Relaxed structures: R-3 ZnSnF6(01-12) on Cmc21 Ge2ON2(100)

1 cell of ZnSnF6(01-12) on 1 of Ge2ON2(100), with [2-1-10] along [001]; the film is strained by +4.8% and +2.2% in the plane and −0.3% along its normal. The learned potential PET-MAD placed the film on the substrate, for up to three pairs of terminations. DFT then relaxed up to 6 Å on each side of the interface, with the rest of the substrate held and the rest of the film rigid, and the same atoms of each slab alone.

The interface (30 F, 16 Ge, 16 N, 8 O, 5 Sn and 5 Zn atoms), relaxed in r2SCAN+rVV10:
80
Lattice="5.1091 0 0 0 5.7468 0 0 0 51.2" pbc="T T F"
O 0.435 4.367 6.894
Ge 0.078 4.793 8.435
N 0.788 0.758 8.979
Ge 2.536 0.788 9.04
N 3.388 5.006 8.982
N 3.384 2.188 9.69
N 0.767 3.687 9.826
Ge 0.056 2.041 10.068
Ge 2.555 3.785 10.065
O 0.404 1.449 11.686
O 3.014 4.27 11.691
Ge 0.016 1.98 13.316
Ge 2.571 3.767 13.316
N 3.332 2.127 13.604
N 0.777 3.62 13.604
N 0.777 0.747 14.437
N 3.332 5 14.437
Ge 2.571 0.894 14.725
Ge 0.016 4.853 14.725
O 3.016 1.419 16.346
O 0.462 4.328 16.346
Ge 2.571 0.894 17.967
Ge 0.016 4.853 17.967
N 0.777 0.747 18.255
N 3.332 5 18.255
N 3.332 2.127 19.087
N 0.777 3.62 19.087
Ge 0.016 1.98 19.375
Ge 2.571 3.767 19.375
O 0.459 1.476 21.007
O 2.997 4.328 20.979
Ge 0.01 2.004 22.627
Ge 2.572 3.796 22.596
N 3.32 2.152 22.862
N 0.787 3.639 22.924
N 3.32 5.057 23.68
N 0.79 0.784 23.771
Ge 5.094 4.914 23.937
Ge 2.596 0.956 24.072
O 3.229 1.483 25.586
F 0.131 4.32 25.587
F 1.183 2.441 27.25
F 1.854 5.375 27.204
Sn 2.823 1.344 27.507
Zn 0.295 4.202 27.669
F 4.403 0.193 27.91
F 3.79 3.044 27.91
F 2.315 1.228 29.427
F 1.013 4.093 29.516
F 4.48 0.142 30.868
F 3.912 3.102 30.876
Zn 2.901 1.357 31.326
Sn 0.351 4.236 31.362
F 1.305 2.564 31.843
F 1.922 5.349 31.841
F 3.626 1.63 33.176
F 4.743 4.476 33.176
F 1.334 0.728 34.527
F 1.952 3.525 34.512
Sn 2.906 1.852 35.012
Zn 0.349 4.721 35.017
F 3.859 0.176 35.515
F 4.477 2.961 35.513
F 2.188 2.088 36.848
F 1.072 4.989 36.848
F 4.507 1.137 38.184
F 3.888 4.087 38.198
Zn 2.904 2.333 38.688
Sn 0.352 5.21 38.684
F 1.901 0.599 39.181
F 1.326 3.552 39.183
F 4.707 5.383 40.496
F 3.541 2.522 40.61
F 1.5 1.344 41.993
F 1.905 4.288 41.996
Zn 0.369 5.498 42.309
Sn 2.954 2.636 42.513
F 4.101 1.031 42.919
F 4.48 3.884 42.889
F 2.272 2.719 44.283

The strained slab of R-3 ZnSnF6(01-12) alone (30 F, 5 Sn and 5 Zn atoms), relaxed in r2SCAN+rVV10:
40
Lattice="5.1091 0 0 0 5.7468 0 0 0 32" pbc="T T F"
F 3.504 0.97 6.732
F 1.69 2.658 8.11
F 1.31 5.567 8.144
Sn 2.841 1.059 8.502
Zn 0.326 3.946 8.734
F 4.287 2.351 9.019
F 3.889 5.162 9.015
F 2.255 1.176 10.404
F 1.091 4.072 10.541
F 4.48 0.143 11.844
F 3.914 3.103 11.851
Zn 2.894 1.359 12.302
Sn 0.349 4.238 12.356
F 1.302 2.565 12.834
F 1.919 5.35 12.832
F 3.623 1.631 14.167
F 4.74 4.478 14.168
F 1.331 0.73 15.518
F 1.949 3.526 15.503
Sn 2.904 1.853 16.003
Zn 0.346 4.723 16.008
F 3.856 0.177 16.506
F 4.474 2.962 16.504
F 2.186 2.09 17.839
F 1.069 4.99 17.839
F 4.504 1.138 19.175
F 3.886 4.088 19.189
Zn 2.901 2.334 19.68
Sn 0.349 5.212 19.675
F 1.898 0.6 20.172
F 1.324 3.553 20.174
F 4.704 5.384 21.487
F 3.538 2.524 21.601
F 1.497 1.346 22.984
F 1.902 4.289 22.987
Zn 0.367 5.499 23.3
Sn 2.951 2.637 23.504
F 4.098 1.032 23.91
F 4.477 3.886 23.881
F 2.269 2.72 25.274
